Relaxed structures: SnTi3O7

In SnTi3O7, one Sn atom in 4 was replaced by Ge, Tl or Pb. All runs used one cell of 44 atoms, in which the atoms and the lattice relaxed.

SnTi3O7 (P21/m), relaxed in HSE06:
{"group": "P2_1/m", "cell": {"a": 6.551, "b": 3.769, "c": 10.733, "beta": 98.07}, "sites": [["O", "2e", 0.0316, 0.75, 0.4282], ["O", "2e", 0.0673, 0.25, 0.2165], ["O", "2e", 0.1445, 0.75, 0.0195], ["O", "2e", 0.2411, 0.25, 0.8833], ["O", "2e", 0.2494, 0.75, 0.6744], ["O", "2e", 0.3408, 0.25, 0.4498], ["O", "2e", 0.4572, 0.25, 0.1251], ["Sn", "2e", 0.4996, 0.25, 0.6385], ["Ti", "2e", 0.0482, 0.25, 0.3952], ["Ti", "2e", 0.1957, 0.25, 0.0654], ["Ti", "2e", 0.2492, 0.75, 0.8446]]}

SnTi3O7 (P21/m), relaxed in r2SCAN+rVV10:
{"group": "P2_1/m", "cell": {"a": 6.537, "b": 3.775, "c": 10.704, "beta": 97.88}, "sites": [["O", "2e", 0.0316, 0.75, 0.4266], ["O", "2e", 0.0692, 0.25, 0.2171], ["O", "2e", 0.1429, 0.75, 0.0194], ["O", "2e", 0.2389, 0.25, 0.8807], ["O", "2e", 0.2529, 0.75, 0.6717], ["O", "2e", 0.3427, 0.25, 0.4509], ["O", "2e", 0.4585, 0.25, 0.123], ["Sn", "2e", 0.4979, 0.75, 0.3605], ["Ti", "2e", 0.049, 0.25, 0.3956], ["Ti", "2e", 0.1938, 0.25, 0.0645], ["Ti", "2e", 0.25, 0.75, 0.8433]]}

SnTi3O7 (P21/m), relaxed in HSE12s:
{"group": "P2_1/m", "cell": {"a": 6.515, "b": 3.755, "c": 10.693, "beta": 98.15}, "sites": [["O", "2e", 0.0321, 0.75, 0.4287], ["O", "2e", 0.0666, 0.25, 0.2163], ["O", "2e", 0.1443, 0.75, 0.0192], ["O", "2e", 0.2407, 0.25, 0.8839], ["O", "2e", 0.2489, 0.75, 0.6744], ["O", "2e", 0.3414, 0.25, 0.4505], ["O", "2e", 0.4573, 0.25, 0.1249], ["Sn", "2e", 0.4998, 0.75, 0.362], ["Ti", "2e", 0.0474, 0.25, 0.3952], ["Ti", "2e", 0.1952, 0.25, 0.0654], ["Ti", "2e", 0.2498, 0.75, 0.8449]]}

Ge substituting for Sn in SnTi3O7 (P21/m), 1 in 4, relaxed in HSE06:
44
Lattice="0 -7.5151 0 6.5541 -3.7575 -0.0219 -1.4898 3.7575 10.6355" pbc="T T T"
O 0.923 -6.577 0.206
O 0.923 -2.817 0.206
Ti 1.196 -4.697 0.693
Ti 1.181 -0.939 0.705
O 4.803 -6.579 1.221
O 4.803 -2.815 1.221
O 2.817 -8.454 1.326
O 2.814 -4.697 1.334
Ti 4.691 -8.454 1.636
Ti 4.698 -4.697 1.63
O 0.114 -4.697 2.322
O 0.133 -0.939 2.294
O 4.46 -4.697 3.434
O 4.417 -8.454 3.463
Sn 2.74 -6.612 3.838
Sn 2.74 -2.782 3.838
Ti -0.27 -4.697 4.206
Ti -0.294 -0.939 4.213
O -0.428 -2.826 4.56
O -0.428 0.947 4.56
O 1.555 -4.697 4.834
O 1.596 -0.939 4.777
O 3.499 -6.33 5.832
O 3.499 -3.063 5.832
O 5.551 -4.697 6.035
O 5.431 -8.454 6.072
Ti 5.322 -6.565 6.429
Ti 5.322 -2.829 6.429
Ge 2.454 -4.697 6.523
Sn 2.13 -0.939 6.862
O 0.612 -2.66 7.177
O 0.612 0.781 7.177
O 4.946 -6.591 8.314
O 4.946 -2.802 8.314
Ti 0.391 -2.831 8.982
Ti 0.391 0.953 8.982
O 2.258 -2.806 9.287
O 2.258 0.927 9.287
O 0.267 -4.697 9.385
O 0.27 -0.939 9.417
Ti 3.883 -6.574 9.913
Ti 3.883 -2.819 9.913
O 4.147 -4.697 10.412
O 4.153 -0.939 10.41

Ge substituting for Sn in SnTi3O7 (P21/m), 1 in 4, relaxed in PBEsol:
44
Lattice="0 -7.5149 0 6.5443 -3.7574 -0.0043 -1.4591 3.7574 10.6095" pbc="T T T"
O 0.91 -6.576 0.209
O 0.91 -2.818 0.209
Ti 1.183 -4.697 0.687
Ti 1.169 -0.939 0.698
O 4.792 -6.578 1.25
O 4.792 -2.816 1.25
O 2.813 -8.454 1.344
O 2.812 -4.697 1.348
Ti 4.68 -8.454 1.652
Ti 4.691 -4.697 1.651
O 0.126 -4.697 2.318
O 0.139 -0.939 2.295
O 4.396 -8.454 3.488
O 4.433 -4.697 3.465
Sn 2.759 -6.595 3.816
Sn 2.759 -2.799 3.816
Ti -0.262 -4.697 4.197
Ti -0.27 -0.939 4.209
O -0.427 -2.824 4.533
O -0.427 0.946 4.533
O 1.605 -0.939 4.749
O 1.559 -4.697 4.821
O 3.495 -6.354 5.858
O 3.495 -3.04 5.858
O 5.429 -8.454 6.085
O 5.558 -4.697 6.059
Ti 5.329 -6.565 6.425
Ti 5.329 -2.828 6.425
Ge 2.429 -4.697 6.545
Sn 2.199 -0.939 6.84
O 0.654 -2.692 7.136
O 0.654 0.813 7.136
O 4.959 -6.592 8.312
O 4.959 -2.802 8.312
Ti 0.425 -2.83 8.948
Ti 0.425 0.952 8.948
O 2.286 -2.802 9.265
O 2.286 0.924 9.265
O 0.302 -4.697 9.356
O 0.3 -0.939 9.377
Ti 3.922 -6.575 9.91
Ti 3.922 -2.819 9.91
O 4.182 -4.697 10.404
O 4.192 -0.939 10.403

Ge substituting for Sn in SnTi3O7 (P21/m), 1 in 4, relaxed in r2SCAN:
44
Lattice="0 -7.5356 0 6.5669 -3.7678 -0.015 -1.4815 3.7678 10.6514" pbc="T T T"
O 0.916 -6.595 0.206
O 0.916 -2.824 0.206
Ti 1.189 -4.71 0.692
Ti 1.174 -0.942 0.703
O 4.82 -6.597 1.244
O 4.82 -2.822 1.244
O 2.83 -8.478 1.317
O 2.827 -4.71 1.325
Ti 4.699 -4.71 1.643
Ti 4.693 -8.478 1.652
O 0.123 -4.71 2.33
O 0.146 -0.942 2.302
O 4.408 -8.478 3.492
O 4.461 -4.71 3.458
Sn 2.744 -6.637 3.844
Sn 2.744 -2.782 3.844
Ti -0.257 -4.71 4.215
Ti -0.293 -0.942 4.217
O -0.421 -2.833 4.557
O -0.421 0.949 4.557
O 1.617 -0.942 4.787
O 1.563 -4.71 4.856
O 3.508 -6.343 5.838
O 3.508 -3.076 5.838
O 5.448 -8.478 6.098
O 5.566 -4.71 6.057
Ti 5.338 -6.583 6.445
Ti 5.338 -2.837 6.445
Ge 2.478 -4.71 6.535
Sn 2.145 -0.942 6.877
O 0.634 -2.657 7.175
O 0.634 0.773 7.175
O 4.956 -6.607 8.329
O 4.956 -2.812 8.329
Ti 0.409 -2.839 8.992
Ti 0.409 0.955 8.992
O 2.266 -2.816 9.318
O 2.266 0.932 9.318
O 0.269 -4.71 9.382
O 0.275 -0.942 9.42
Ti 3.911 -6.591 9.938
Ti 3.911 -2.828 9.938
O 4.175 -4.71 10.435
O 4.18 -0.942 10.433

Ge substituting for Sn in SnTi3O7 (P21/m), 1 in 4, relaxed in r2SCAN+rVV10:
44
Lattice="0 -7.5277 0 6.5408 -3.7638 -0.0089 -1.4659 3.7638 10.6069" pbc="T T T"
O 0.913 -6.588 0.207
O 0.913 -2.822 0.207
Ti 1.185 -4.705 0.685
Ti 1.172 -0.941 0.693
O 2.825 -8.469 1.307
O 4.807 -6.59 1.256
O 2.823 -4.705 1.314
O 4.807 -2.819 1.256
Ti 4.684 -4.705 1.649
Ti 4.681 -8.469 1.657
O 0.128 -4.705 2.323
O 0.149 -0.941 2.297
O 4.382 -8.469 3.496
O 4.433 -4.705 3.463
Sn 2.731 -6.63 3.822
Sn 2.731 -2.78 3.822
Ti -0.251 -4.705 4.205
Ti -0.284 -0.941 4.201
O -0.417 -2.828 4.531
O -0.417 0.946 4.531
O 1.618 -0.941 4.774
O 1.56 -4.705 4.851
O 3.489 -6.35 5.817
O 3.489 -3.06 5.817
O 5.54 -4.705 6.047
O 5.431 -8.469 6.082
Ti 5.32 -6.575 6.418
Ti 5.32 -2.834 6.418
Ge 2.469 -4.705 6.526
Sn 2.173 -0.941 6.853
O 0.649 -2.663 7.13
O 0.649 0.781 7.13
O 4.943 -6.599 8.299
O 4.943 -2.811 8.299
Ti 0.414 -2.836 8.944
Ti 0.414 0.954 8.944
O 0.272 -4.705 9.334
O 2.263 -2.815 9.287
O 2.263 0.933 9.287
O 0.28 -0.941 9.368
Ti 3.906 -6.585 9.907
Ti 3.906 -2.825 9.907
O 4.171 -4.705 10.398
O 4.174 -0.941 10.394

Ge substituting for Sn in SnTi3O7 (P21/m), 1 in 4, relaxed in HSE12s:
44
Lattice="0 -7.4852 0 6.5202 -3.7426 -0.0274 -1.4912 3.7426 10.5951" pbc="T T T"
O 0.916 -6.551 0.201
O 0.916 -2.805 0.201
Ti 1.184 -4.678 0.691
Ti 1.17 -0.936 0.701
O 4.781 -6.553 1.205
O 4.781 -2.804 1.205
O 2.801 -8.421 1.315
O 2.798 -4.678 1.325
Ti 4.66 -8.421 1.624
Ti 4.667 -4.678 1.617
O 0.109 -4.678 2.31
O 0.126 -0.936 2.284
O 4.398 -8.421 3.445
O 4.436 -4.678 3.416
Sn 2.715 -6.575 3.825
Sn 2.715 -2.782 3.825
Ti -0.28 -4.678 4.191
Ti -0.297 -0.936 4.195
O -0.426 -2.815 4.548
O -0.426 0.944 4.548
O 1.55 -4.678 4.812
O 1.58 -0.936 4.763
O 3.477 -6.292 5.798
O 3.477 -3.064 5.798
O 5.402 -8.421 6.041
O 5.516 -4.678 6.001
Ti 5.294 -6.537 6.398
Ti 5.294 -2.82 6.398
Ge 2.448 -4.678 6.491
Sn 2.103 -0.936 6.833
O 0.6 -2.637 7.15
O 0.6 0.766 7.15
O 4.917 -6.566 8.279
O 4.917 -2.791 8.279
Ti 0.385 -2.82 8.952
Ti 0.385 0.949 8.952
O 2.237 -2.795 9.252
O 2.237 0.924 9.252
O 0.253 -4.678 9.353
O 0.258 -0.936 9.386
Ti 3.859 -6.548 9.87
Ti 3.859 -2.808 9.87
O 4.12 -4.678 10.37
O 4.125 -0.936 10.369

Tl substituting for Sn in SnTi3O7 (P21/m), 1 in 4, spin-polarized, relaxed in HSE06:
44
Lattice="0 -7.5219 0 6.5507 -3.761 0.0067 -1.4428 3.761 10.685" pbc="T T T"
O 0.926 -6.586 0.195
O 0.926 -2.817 0.195
Ti 1.183 -4.701 0.718
Ti 1.197 -0.94 0.695
O 4.79 -6.579 1.226
O 4.79 -2.823 1.226
O 2.798 -8.462 1.347
O 2.806 -4.701 1.365
Ti 4.681 -4.701 1.635
Ti 4.709 -8.462 1.689
O 0.106 -4.701 2.259
O 0.101 -0.94 2.311
O 4.479 -8.462 3.463
O 4.408 -4.701 3.463
Sn 2.779 -6.577 3.905
Sn 2.779 -2.826 3.905
Ti -0.339 -0.94 4.189
Ti -0.182 -4.701 4.25
O 1.604 -4.701 4.57
O -0.45 -2.815 4.59
O -0.45 0.934 4.59
O 1.498 -0.94 4.811
O 3.54 -6.9 5.944
O 3.54 -2.502 5.944
O 5.305 -4.701 6.058
O -0.769 -4.701 6.189
Ti 5.352 -6.597 6.466
Ti 5.352 -2.805 6.466
Sn 2.184 -0.94 6.723
Tl 2.458 -4.701 7.129
O 0.673 -2.505 7.217
O 0.673 0.625 7.217
O 5.015 -6.622 8.384
O 5.015 -2.78 8.384
Ti 0.415 -2.794 9.03
Ti 0.415 0.914 9.03
O 2.312 -2.773 9.316
O 2.312 0.893 9.316
O 0.351 -4.701 9.413
O 0.307 -0.94 9.485
Ti 3.926 -6.585 9.988
Ti 3.926 -2.818 9.988
O 4.179 -4.701 10.439
O 4.2 -0.94 10.488

Tl substituting for Sn in SnTi3O7 (P21/m), 1 in 4, spin-polarized, relaxed in PBEsol:
44
Lattice="0 -7.5195 0 6.5511 -3.7598 0.0133 -1.4321 3.7598 10.6602" pbc="T T T"
O 0.91 -6.584 0.202
O 0.91 -2.815 0.202
Ti 1.168 -4.7 0.715
Ti 1.18 -0.94 0.699
O 4.781 -6.578 1.24
O 4.781 -2.821 1.24
O 2.796 -8.459 1.367
O 2.802 -4.7 1.373
Ti 4.675 -4.7 1.639
Ti 4.701 -8.459 1.694
O 0.105 -4.7 2.263
O 0.105 -0.94 2.305
O 4.458 -8.459 3.483
O 4.395 -4.7 3.474
Sn 2.795 -6.581 3.88
Sn 2.795 -2.818 3.88
Ti -0.175 -4.7 4.242
Ti -0.333 -0.94 4.184
O 1.618 -4.7 4.565
O -0.447 -2.815 4.564
O -0.447 0.936 4.564
O 1.515 -0.94 4.772
O 3.549 -6.893 5.944
O 3.549 -2.506 5.944
O 5.318 -4.7 6.059
O -0.751 -4.7 6.19
Ti 5.368 -6.596 6.456
Ti 5.368 -2.803 6.456
Sn 2.205 -0.94 6.718
Tl 2.464 -4.7 7.099
O 0.689 -2.508 7.189
O 0.689 0.628 7.189
O 5.017 -6.626 8.372
O 5.017 -2.774 8.372
Ti 0.429 -2.798 9.009
Ti 0.429 0.918 9.009
O 2.32 -2.762 9.288
O 2.32 0.882 9.288
O 0.367 -4.7 9.391
O 0.313 -0.94 9.455
Ti 3.949 -6.583 9.969
Ti 3.949 -2.817 9.969
O 4.198 -4.7 10.421
O 4.224 -0.94 10.47

Tl substituting for Sn in SnTi3O7 (P21/m), 1 in 4, spin-polarized, relaxed in r2SCAN:
44
Lattice="0 -7.5399 0 6.5618 -3.77 0.0104 -1.4393 3.77 10.696" pbc="T T T"
O 0.919 -6.602 0.196
O 0.919 -2.822 0.196
Ti 1.174 -4.712 0.714
Ti 1.191 -0.942 0.695
O 4.805 -6.595 1.244
O 4.805 -2.83 1.244
O 2.813 -8.482 1.334
O 2.815 -4.712 1.351
Ti 4.68 -4.712 1.644
Ti 4.709 -8.482 1.704
O 0.117 -4.712 2.273
O 0.112 -0.942 2.316
O 4.477 -8.482 3.489
O 4.401 -4.712 3.482
Sn 2.776 -6.585 3.912
Sn 2.776 -2.839 3.912
Ti -0.33 -0.942 4.191
Ti -0.177 -4.712 4.256
O 1.626 -4.712 4.6
O -0.444 -2.823 4.585
O -0.444 0.938 4.585
O 1.509 -0.942 4.817
O 3.542 -6.912 5.94
O 3.542 -2.513 5.94
O 5.313 -4.712 6.074
O -0.766 -4.712 6.207
Ti 5.363 -6.612 6.475
Ti 5.363 -2.813 6.475
Sn 2.201 -0.942 6.736
Tl 2.476 -4.712 7.144
O 0.69 -2.507 7.211
O 0.69 0.622 7.211
O 5.017 -6.638 8.391
O 5.017 -2.787 8.391
Ti 0.428 -2.802 9.034
Ti 0.428 0.917 9.034
O 2.315 -2.778 9.336
O 2.315 0.893 9.336
O 0.351 -4.712 9.407
O 0.304 -0.942 9.482
Ti 3.947 -6.6 10.006
Ti 3.947 -2.825 10.006
O 4.201 -4.712 10.455
O 4.22 -0.942 10.501

Tl substituting for Sn in SnTi3O7 (P21/m), 1 in 4, spin-polarized, relaxed in r2SCAN+rVV10:
44
Lattice="0 -7.5288 0 6.5405 -3.7644 0.011 -1.4335 3.7644 10.6542" pbc="T T T"
O 0.913 -6.593 0.196
O 0.913 -2.818 0.196
Ti 1.168 -4.706 0.708
Ti 1.185 -0.941 0.69
O 4.794 -6.586 1.25
O 4.794 -2.825 1.25
O 2.809 -8.47 1.324
O 2.809 -4.706 1.339
Ti 4.666 -4.706 1.644
Ti 4.694 -8.47 1.706
O 0.121 -4.706 2.272
O 0.115 -0.941 2.308
O 4.455 -8.47 3.49
O 4.381 -4.706 3.478
Sn 2.757 -6.577 3.885
Sn 2.757 -2.834 3.885
Ti -0.172 -4.706 4.244
Ti -0.328 -0.941 4.18
O 1.629 -4.706 4.597
O -0.439 -2.82 4.562
O -0.439 0.938 4.562
O 1.508 -0.941 4.797
O 3.528 -6.901 5.91
O 3.528 -2.51 5.91
O 5.294 -4.706 6.053
O -0.761 -4.706 6.191
Ti 5.344 -6.603 6.447
Ti 5.344 -2.808 6.447
Sn 2.203 -0.941 6.716
Tl 2.477 -4.706 7.119
O 0.694 -2.504 7.174
O 0.694 0.622 7.174
O 4.995 -6.628 8.355
O 4.995 -2.783 8.355
Ti 0.428 -2.799 8.994
Ti 0.428 0.917 8.994
O 2.305 -2.769 9.304
O 2.305 0.887 9.304
O 0.349 -4.706 9.363
O 0.296 -0.941 9.436
Ti 3.938 -6.591 9.97
Ti 3.938 -2.82 9.97
O 4.19 -4.706 10.416
O 4.211 -0.941 10.46

Tl substituting for Sn in SnTi3O7 (P21/m), 1 in 4, spin-polarized, relaxed in HSE12s:
44
Lattice="0 -7.4938 0 6.5114 -3.7469 0.0012 -1.4431 3.7469 10.6438" pbc="T T T"
O 0.92 -6.561 0.191
O 0.92 -2.806 0.191
Ti 1.173 -4.684 0.711
Ti 1.188 -0.937 0.691
O 4.767 -6.554 1.211
O 4.767 -2.813 1.211
O 2.786 -8.431 1.332
O 2.792 -4.684 1.35
Ti 4.652 -4.684 1.625
Ti 4.676 -8.431 1.678
O 0.108 -4.684 2.251
O 0.095 -0.937 2.298
O 4.463 -8.431 3.446
O 4.377 -4.684 3.446
Sn 2.746 -6.537 3.893
Sn 2.746 -2.83 3.893
Ti -0.196 -4.684 4.229
Ti -0.34 -0.937 4.177
O 1.597 -4.684 4.558
O -0.45 -2.805 4.577
O -0.45 0.932 4.577
O 1.476 -0.937 4.801
O 3.508 -6.874 5.912
O 3.508 -2.493 5.912
O 5.264 -4.684 6.023
O -0.772 -4.684 6.164
Ti 5.317 -6.572 6.435
Ti 5.317 -2.795 6.435
Sn 2.174 -0.937 6.693
Tl 2.435 -4.684 7.095
O 0.662 -2.488 7.186
O 0.662 0.615 7.186
O 4.981 -6.596 8.348
O 4.981 -2.771 8.348
Ti 0.407 -2.783 8.993
Ti 0.407 0.909 8.993
O 2.29 -2.765 9.279
O 2.29 0.891 9.279
O 0.337 -4.684 9.379
O 0.295 -0.937 9.45
Ti 3.898 -6.56 9.949
Ti 3.898 -2.807 9.949
O 4.15 -4.684 10.401
O 4.168 -0.937 10.443

Pb substituting for Sn in SnTi3O7 (P21/m), 1 in 4, relaxed in HSE06:
44
Lattice="0 -7.5502 0 6.5608 -3.7751 -0.023 -1.4931 3.7751 10.6358" pbc="T T T"
O 0.913 -6.607 0.204
O 0.913 -2.83 0.204
Ti 1.176 -4.719 0.7
Ti 1.186 -0.944 0.691
O 4.795 -6.604 1.214
O 4.795 -2.834 1.214
O 2.806 -8.494 1.309
O 2.804 -4.719 1.329
Ti 4.695 -8.494 1.642
Ti 4.687 -4.719 1.634
O 0.117 -4.719 2.283
O 0.105 -0.944 2.297
O 4.462 -8.494 3.43
O 4.421 -4.719 3.445
Sn 2.749 -6.563 3.842
Sn 2.749 -2.875 3.842
Ti -0.256 -4.719 4.208
Ti -0.254 -0.944 4.202
O -0.435 -2.829 4.553
O -0.435 0.942 4.553
O 1.581 -4.719 4.7
O 1.533 -0.944 4.794
O 3.521 -6.674 5.84
O 3.521 -2.764 5.84
O 5.55 -8.494 6.059
O 5.471 -4.719 6.056
Ti 5.353 -6.608 6.395
Ti 5.353 -2.829 6.395
Sn 2.364 -0.944 6.764
Pb 2.334 -4.719 6.937
O 0.62 -2.833 7.18
O 0.62 0.945 7.18
O 4.945 -6.586 8.313
O 4.945 -2.851 8.313
Ti 0.353 -2.822 8.983
Ti 0.353 0.935 8.983
O 2.259 -2.886 9.263
O 2.259 0.998 9.263
O 0.246 -4.719 9.38
O 0.284 -0.944 9.398
Ti 3.876 -6.605 9.925
Ti 3.876 -2.833 9.925
O 4.156 -4.719 10.403
O 4.124 -0.944 10.395

Pb substituting for Sn in SnTi3O7 (P21/m), 1 in 4, relaxed in PBEsol:
44
Lattice="0 -7.548 0 6.5556 -3.774 -0.0084 -1.4683 3.774 10.6073" pbc="T T T"
O 0.9 -6.606 0.207
O 0.9 -2.829 0.207
Ti 1.165 -4.718 0.697
Ti 1.171 -0.944 0.689
O 4.789 -6.603 1.237
O 4.789 -2.832 1.237
O 2.806 -8.492 1.32
O 2.805 -4.718 1.34
Ti 4.681 -4.718 1.647
Ti 4.689 -8.492 1.657
O 0.12 -4.718 2.282
O 0.116 -0.944 2.291
O 4.434 -8.492 3.457
O 4.411 -4.718 3.464
Sn 2.761 -6.586 3.822
Sn 2.761 -2.849 3.822
Ti -0.237 -4.718 4.205
Ti -0.253 -0.944 4.195
O -0.432 -2.829 4.524
O -0.432 0.942 4.524
O 1.588 -4.718 4.688
O 1.553 -0.944 4.765
O 3.529 -6.669 5.848
O 3.529 -2.766 5.848
O 5.573 -8.492 6.08
O 5.482 -4.718 6.066
Ti 5.356 -6.608 6.389
Ti 5.356 -2.827 6.389
Sn 2.345 -0.944 6.783
Pb 2.358 -4.718 6.925
O 0.659 -2.806 7.142
O 0.659 0.919 7.142
O 4.957 -6.588 8.303
O 4.957 -2.847 8.303
Ti 0.383 -2.823 8.955
Ti 0.383 0.936 8.955
O 2.278 -2.88 9.242
O 2.278 0.993 9.242
O 0.274 -4.718 9.339
O 0.311 -0.944 9.365
Ti 3.91 -6.603 9.913
Ti 3.91 -2.832 9.913
O 4.188 -4.718 10.385
O 4.162 -0.944 10.378

Pb substituting for Sn in SnTi3O7 (P21/m), 1 in 4, relaxed in r2SCAN:
44
Lattice="0 -7.5702 0 6.5714 -3.7851 -0.0153 -1.483 3.7851 10.6496" pbc="T T T"
O 0.906 -6.625 0.203
O 0.906 -2.837 0.203
Ti 1.169 -4.731 0.698
Ti 1.179 -0.946 0.688
O 4.811 -6.622 1.237
O 4.811 -2.841 1.237
O 2.82 -8.516 1.296
O 2.817 -4.731 1.319
Ti 4.687 -4.731 1.649
Ti 4.695 -8.516 1.659
O 0.126 -4.731 2.293
O 0.116 -0.946 2.304
O 4.456 -8.516 3.459
O 4.417 -4.731 3.471
Sn 2.748 -6.587 3.852
Sn 2.748 -2.875 3.852
Ti -0.247 -4.731 4.215
Ti -0.252 -0.946 4.206
O -0.428 -2.837 4.549
O -0.428 0.944 4.549
O 1.598 -4.731 4.717
O 1.549 -0.946 4.81
O 3.527 -6.698 5.845
O 3.527 -2.764 5.845
O 5.572 -8.516 6.089
O 5.476 -4.731 6.079
Ti 5.366 -6.626 6.413
Ti 5.366 -2.837 6.413
Sn 2.379 -0.946 6.782
Pb 2.361 -4.731 6.954
O 0.646 -2.827 7.174
O 0.646 0.935 7.174
O 4.954 -6.602 8.325
O 4.954 -2.86 8.325
Ti 0.375 -2.83 8.99
Ti 0.375 0.937 8.99
O 2.267 -2.899 9.292
O 2.267 1.007 9.292
O 0.249 -4.731 9.373
O 0.293 -0.946 9.398
Ti 3.903 -6.622 9.949
Ti 3.903 -2.841 9.949
O 4.184 -4.731 10.424
O 4.151 -0.946 10.414

Pb substituting for Sn in SnTi3O7 (P21/m), 1 in 4, relaxed in r2SCAN+rVV10:
44
Lattice="0 -7.5629 0 6.5456 -3.7814 -0.0106 -1.4697 3.7814 10.6021" pbc="T T T"
O 0.901 -6.619 0.204
O 0.901 -2.835 0.204
Ti 1.165 -4.727 0.69
Ti 1.174 -0.945 0.68
O 4.798 -6.615 1.248
O 4.798 -2.838 1.248
O 2.815 -8.508 1.283
O 2.813 -4.727 1.308
Ti 4.68 -8.508 1.663
Ti 4.674 -4.727 1.653
O 0.13 -4.727 2.287
O 0.121 -0.945 2.295
O 4.43 -8.508 3.462
O 4.392 -4.727 3.473
Sn 2.729 -6.579 3.828
Sn 2.729 -2.875 3.828
Ti -0.242 -4.727 4.201
Ti -0.245 -0.945 4.194
O -0.421 -2.835 4.522
O -0.421 0.944 4.522
O 1.6 -4.727 4.706
O 1.55 -0.945 4.796
O 3.513 -6.691 5.816
O 3.513 -2.763 5.816
O 5.551 -8.508 6.074
O 5.457 -4.727 6.061
Ti 5.347 -6.62 6.383
Ti 5.347 -2.834 6.383
Sn 2.381 -0.945 6.765
Pb 2.372 -4.727 6.936
O 0.658 -2.824 7.129
O 0.658 0.933 7.129
O 4.937 -6.593 8.29
O 4.937 -2.861 8.29
Ti 0.377 -2.827 8.942
Ti 0.377 0.936 8.942
O 0.248 -4.727 9.318
O 2.259 -2.9 9.259
O 0.296 -0.945 9.346
O 2.259 1.009 9.259
Ti 3.895 -6.615 9.914
Ti 3.895 -2.838 9.914
O 4.177 -4.727 10.381
O 4.143 -0.945 10.37

Pb substituting for Sn in SnTi3O7 (P21/m), 1 in 4, relaxed in HSE12s:
44
Lattice="0 -7.5213 0 6.5245 -3.7606 -0.0289 -1.4944 3.7606 10.5966" pbc="T T T"
O 0.905 -6.582 0.199
O 0.905 -2.82 0.199
Ti 1.165 -4.701 0.696
Ti 1.175 -0.94 0.688
O 4.772 -6.579 1.199
O 4.772 -2.823 1.199
O 2.791 -8.461 1.297
O 2.79 -4.701 1.318
Ti 4.662 -8.461 1.628
Ti 4.656 -4.701 1.622
O 0.112 -4.701 2.273
O 0.099 -0.94 2.287
O 4.441 -8.461 3.412
O 4.397 -4.701 3.429
Sn 2.719 -6.533 3.829
Sn 2.719 -2.869 3.829
Ti -0.268 -4.701 4.189
Ti -0.262 -0.94 4.188
O -0.432 -2.819 4.542
O -0.432 0.938 4.542
O 1.573 -4.701 4.685
O 1.522 -0.94 4.783
O 3.494 -6.653 5.806
O 3.494 -2.748 5.806
O 5.509 -8.461 6.025
O 5.432 -4.701 6.024
Ti 5.322 -6.584 6.367
Ti 5.322 -2.818 6.367
Sn 2.361 -0.94 6.727
Pb 2.313 -4.701 6.904
O 0.606 -2.83 7.153
O 0.606 0.95 7.153
O 4.913 -6.56 8.278
O 4.913 -2.842 8.278
Ti 0.349 -2.811 8.952
Ti 0.349 0.931 8.952
O 2.236 -2.877 9.229
O 2.236 0.997 9.229
O 0.231 -4.701 9.351
O 0.27 -0.94 9.368
Ti 3.85 -6.579 9.884
Ti 3.85 -2.822 9.884
O 4.126 -4.701 10.363
O 4.094 -0.94 10.355
